Relaxed structures: Mo0.5W0.5Te2 on SnSe2

In the stack, the two sheets are strained by up to about 3% to share a cell.

The stack (Mo8Se26Sn13Te32W8), relaxed in r2SCAN+rVV10:
87
Lattice="13.9733 0 0 -6.9866 12.1011 0 0 0 24.4191" pbc="T T F"
Se 11.822 0.618 7.017
Se 1.611 1.553 7.015
Se 5.372 2.485 7.017
Se 9.137 3.412 7.019
Se -1.074 4.344 7.017
Se 2.686 5.278 7.016
Se 6.45 6.208 7.017
Se -3.757 7.136 7.017
Se 0.001 8.066 7.015
Se 3.76 8.997 7.016
Se 7.525 9.928 7.015
Se -2.686 10.86 7.015
Se 1.072 11.789 7.018
Sn -0.001 0 8.571
Sn 3.763 0.932 8.574
Sn 7.523 1.862 8.58
Sn 11.286 2.793 8.579
Sn 1.076 3.727 8.576
Sn 4.837 4.657 8.578
Sn 8.6 5.585 8.579
Sn -1.609 6.515 8.578
Sn 2.148 7.448 8.579
Sn 5.91 8.377 8.575
Sn -4.298 9.307 8.572
Sn -0.537 10.237 8.577
Sn 3.221 11.168 8.577
Se 5.916 0.318 10.144
Se 9.672 1.238 10.147
Se -0.549 2.171 10.14
Se 3.216 3.108 10.144
Se 6.987 4.033 10.15
Se 10.747 4.967 10.148
Se 4.299 6.818 10.148
Se 8.07 7.753 10.14
Se -2.142 8.697 10.146
Se 5.375 10.538 10.139
Se -4.836 11.485 10.133
Se 0.532 5.898 10.152
Se 1.617 9.616 10.151
Te 0.319 2.183 13.813
Te 3.807 2.178 13.809
Te 7.297 2.182 13.799
Te 10.794 2.187 13.803
Te -1.434 5.214 13.795
Te 2.061 5.213 13.795
Te 5.549 5.216 13.796
Te 9.04 5.216 13.796
Te -3.19 8.231 13.808
Te 0.308 8.233 13.796
Te 3.802 8.241 13.801
Te 7.29 8.239 13.812
Te -4.931 11.262 13.819
Te -1.44 11.258 13.802
Te 2.056 11.268 13.796
Te 5.552 11.273 13.812
Mo 0.311 0.167 15.631
Mo 3.805 0.163 15.628
Mo 7.296 0.165 15.62
Mo 10.789 0.169 15.623
W -1.434 3.202 15.621
W 2.062 3.201 15.623
W 5.553 3.2 15.62
W 9.043 3.201 15.618
Mo -3.185 6.213 15.62
Mo 0.311 6.215 15.617
Mo 3.804 6.218 15.618
Mo 7.295 6.216 15.621
W -4.932 9.248 15.628
W -1.438 9.247 15.621
W 2.055 9.252 15.617
W 5.547 9.254 15.625
Te 0.311 2.187 17.439
Te 3.806 2.185 17.438
Te 7.297 2.184 17.435
Te 10.79 2.186 17.436
Te -1.436 5.215 17.439
Te 2.057 5.216 17.439
Te 5.549 5.215 17.439
Te 9.043 5.214 17.439
Te -3.183 8.232 17.438
Te 0.31 8.234 17.434
Te 3.801 8.235 17.435
Te 7.294 8.234 17.439
Te -4.929 11.264 17.446
Te -1.435 11.263 17.441
Te 2.056 11.265 17.439
Te 5.548 11.266 17.444
